Relaxed structures: P6/mmm SrAg5(11-21) on Fm-3m MnS(100)

1 cell of SrAg5(11-21) on 2 of MnS(100), with [2-1-1-3] along [01-1]; the film is strained by +4.3% and −4.1% in the plane and +0.5% along its normal. The learned potential PET-MAD placed the film on the substrate, for up to three pairs of terminations. DFT then relaxed up to 6 Å on each side of the interface, with the rest of the substrate held and the rest of the film rigid, and the same atoms of each slab alone.

The interface (25 Ag, 28 Mn, 28 S and 5 Sr atoms), relaxed in r2SCAN+rVV10:
86
Lattice="0 7.261 0 -7.2921 0 0 0 0 43.2" pbc="T T F"
S -5.47 1.75 7.211
S -1.824 1.75 7.211
S -5.47 5.382 7.211
S -1.824 5.382 7.211
Mn -3.648 3.568 7.398
Mn -0.002 3.568 7.398
Mn -3.648 7.199 7.396
Mn -0.002 7.199 7.396
Mn -5.47 1.754 9.831
Mn -1.824 1.754 9.831
Mn -5.47 5.384 9.83
Mn -1.824 5.384 9.83
S -3.646 3.567 9.914
S 0 3.567 9.914
S -3.646 7.198 9.912
S 0 7.198 9.912
S -5.469 1.753 12.487
S -1.823 1.753 12.487
Mn -3.646 3.568 12.487
Mn 0 3.568 12.487
S -5.469 5.383 12.487
S -1.823 5.383 12.487
Mn -3.646 7.199 12.487
Mn 0 7.199 12.487
Mn -5.469 1.768 15.059
Mn -1.823 1.768 15.059
S -3.646 3.584 15.059
S 0 3.584 15.059
Mn -5.469 5.399 15.059
Mn -1.823 5.399 15.059
S -3.646 7.214 15.059
S 0 7.214 15.059
S -5.469 1.784 17.632
S -1.823 1.784 17.632
Mn -3.646 3.599 17.632
Mn 0 3.599 17.632
S -5.469 5.415 17.632
S -1.823 5.415 17.632
Mn -3.646 7.23 17.632
Mn 0 7.23 17.632
Mn -5.493 1.774 20.242
S -3.653 3.603 20.163
S -0.004 3.606 20.237
S -3.661 7.226 20.239
Mn -1.806 1.759 20.252
Mn -5.476 5.412 20.254
Mn -1.827 5.427 20.251
S -7.286 7.216 20.258
Mn -3.604 3.579 22.583
Mn -0.036 0.023 22.846
S -1.831 1.804 22.798
S -5.477 1.856 22.829
S -1.886 5.43 22.833
Mn -3.669 0.061 22.873
Mn -0.057 3.649 22.864
S -5.47 5.425 22.879
Ag -2.585 0.192 25.519
Ag -5.089 1.205 25.473
Ag -0.268 2.49 25.496
Ag -1.291 4.989 25.48
Sr -5.03 4.928 25.725
Ag -0.107 0.031 26.8
Ag -6.066 2.346 27.913
Ag -2.435 5.957 27.919
Sr -2.407 2.325 27.97
Ag -0.037 4.752 27.97
Ag -4.846 7.221 27.966
Ag -4.757 4.658 29.126
Ag -4.638 2.142 30.357
Ag -7.08 3.338 30.356
Ag -2.23 4.536 30.356
Sr -7.08 6.97 30.357
Ag -3.433 6.969 30.357
Ag -2.122 2.029 31.559
Ag -6.886 1.893 32.743
Ag -1.986 6.775 32.746
Ag -4.442 0.689 32.754
Sr -4.44 4.342 32.755
Ag -0.775 4.339 32.753
Ag -6.787 6.669 33.988
Sr -1.8 1.704 35.141
Ag -5.42 1.72 35.154
Ag -6.637 4.149 35.171
Ag -1.821 5.3 35.152
Ag -4.252 6.52 35.168
Ag -4.024 3.914 35.998

The strained slab of P6/mmm SrAg5(11-21) alone (25 Ag and 5 Sr atoms), relaxed in r2SCAN+rVV10:
30
Lattice="0 7.261 0 -7.2921 0 0 0 0 24" pbc="T T F"
Ag -2.558 0.245 6.722
Ag -0.314 2.473 6.72
Ag -5.046 1.326 6.831
Sr -4.973 4.878 6.827
Ag -1.408 4.951 6.831
Ag -0.075 7.26 7.963
Ag -6.101 2.341 9.177
Sr -2.406 2.323 9.175
Ag -7.268 4.795 9.219
Ag -2.429 5.999 9.176
Ag -4.89 7.159 9.217
Ag -4.72 4.623 10.352
Ag -4.632 2.138 11.597
Ag -7.074 3.334 11.596
Ag -2.223 4.532 11.596
Sr -7.074 6.966 11.596
Ag -3.427 6.965 11.596
Ag -2.116 2.025 12.799
Ag -4.436 0.684 13.994
Ag -6.88 1.888 13.983
Sr -4.433 4.337 13.995
Ag -0.769 4.335 13.992
Ag -1.98 6.771 13.986
Ag -6.781 6.665 15.228
Ag -5.413 1.715 16.394
Sr -1.794 1.7 16.381
Ag -6.631 4.145 16.411
Ag -1.815 5.295 16.392
Ag -4.246 6.516 16.408
Ag -4.018 3.91 17.238

The interface (25 Ag, 28 Mn, 28 S and 5 Sr atoms), relaxed in r2SCAN+rVV10:
86
Lattice="0 7.261 0 -7.2921 0 0 0 0 43.2" pbc="T T F"
S -5.47 1.75 7.484
S -1.824 1.75 7.484
S -5.47 5.382 7.484
S -1.824 5.382 7.484
Mn -3.648 3.568 7.671
Mn -0.002 3.568 7.671
Mn -3.648 7.199 7.669
Mn -0.002 7.199 7.669
Mn -5.47 1.754 10.104
Mn -1.824 1.754 10.104
Mn -5.47 5.384 10.103
Mn -1.824 5.384 10.103
S -3.646 3.567 10.188
S 0 3.567 10.188
S -3.646 7.198 10.185
S 0 7.198 10.185
S -5.469 1.753 12.76
S -1.823 1.753 12.76
Mn -3.646 3.568 12.76
Mn 0 3.568 12.76
S -5.469 5.383 12.76
S -1.823 5.383 12.76
Mn -3.646 7.199 12.76
Mn 0 7.199 12.76
Mn -5.469 1.768 15.332
Mn -1.823 1.768 15.332
S -3.646 3.584 15.332
S 0 3.584 15.332
Mn -5.469 5.399 15.332
Mn -1.823 5.399 15.332
S -3.646 7.214 15.332
S 0 7.214 15.332
S -5.469 1.784 17.905
S -1.823 1.784 17.905
Mn -3.646 3.599 17.905
Mn 0 3.599 17.905
S -5.469 5.415 17.905
S -1.823 5.415 17.905
Mn -3.646 7.23 17.905
Mn 0 7.23 17.905
Mn -1.82 1.775 20.525
S -3.627 3.579 20.505
S -0.021 3.578 20.539
Mn -5.471 5.383 20.46
S -3.642 7.241 20.496
S -0.006 7.238 20.472
Mn -5.471 1.801 20.558
Mn -1.829 5.402 20.552
Mn -7.238 0.025 22.936
S -5.454 5.399 22.948
Mn -3.711 7.227 23.05
Mn -3.641 3.634 23.075
S -1.854 5.464 23.124
S -5.451 1.813 23.153
S -1.834 1.763 23.224
Mn -0.019 3.634 23.24
Ag -6.642 5.836 25.315
Ag -5.181 0.781 26.026
Sr -1.567 0.821 26.038
Ag -1.553 4.337 26.028
Ag -3.936 5.646 26.018
Ag -6.395 3.206 26.07
Ag -3.862 3.103 27.226
Ag -3.742 0.569 28.451
Ag -6.147 1.81 28.498
Ag -1.335 2.966 28.491
Sr -6.177 5.415 28.464
Ag -2.576 5.368 28.477
Ag -1.235 0.455 29.69
Ag -5.995 0.325 30.884
Ag -7.199 2.758 30.885
Sr -3.553 2.759 30.885
Ag -1.111 5.192 30.886
Ag -3.553 6.388 30.885
Ag -5.892 5.083 32.098
Ag -4.541 0.101 33.307
Sr -0.918 0.134 33.264
Ag -5.727 2.552 33.254
Ag -0.887 3.738 33.309
Ag -3.347 4.919 33.256
Ag -3.246 2.446 34.491
Sr -5.642 4.832 35.592
Ag -5.574 1.114 35.66
Ag -0.769 2.182 35.712
Ag -1.902 4.761 35.663
Ag -2.989 7.236 35.71

The strained slab of P6/mmm SrAg5(11-21) alone (25 Ag and 5 Sr atoms), relaxed in r2SCAN+rVV10:
30
Lattice="0 7.261 0 -7.2921 0 0 0 0 24" pbc="T T F"
Ag -6.604 5.811 6.717
Sr -1.555 0.777 7.542
Ag -6.378 3.191 7.546
Ag -3.976 5.578 7.538
Ag -5.21 0.734 7.629
Ag -1.506 4.426 7.629
Ag -3.845 3.06 8.739
Sr -6.19 5.397 9.921
Ag -3.744 0.565 10.007
Ag -6.156 1.83 10.014
Ag -1.336 2.958 10.002
Ag -2.612 5.361 10.013
Ag -1.218 0.441 11.18
Ag -5.993 0.328 12.403
Ag -7.197 2.761 12.403
Sr -3.551 2.762 12.403
Ag -1.109 5.195 12.404
Ag -3.551 6.391 12.403
Ag -5.89 5.086 13.616
Ag -4.538 0.104 14.825
Sr -0.916 0.137 14.782
Ag -5.725 2.555 14.772
Ag -0.885 3.741 14.828
Ag -3.345 4.923 14.774
Ag -3.243 2.449 16.009
Sr -5.64 4.835 17.11
Ag -5.572 1.117 17.179
Ag -0.767 2.186 17.23
Ag -1.9 4.764 17.181
Ag -2.987 7.239 17.228
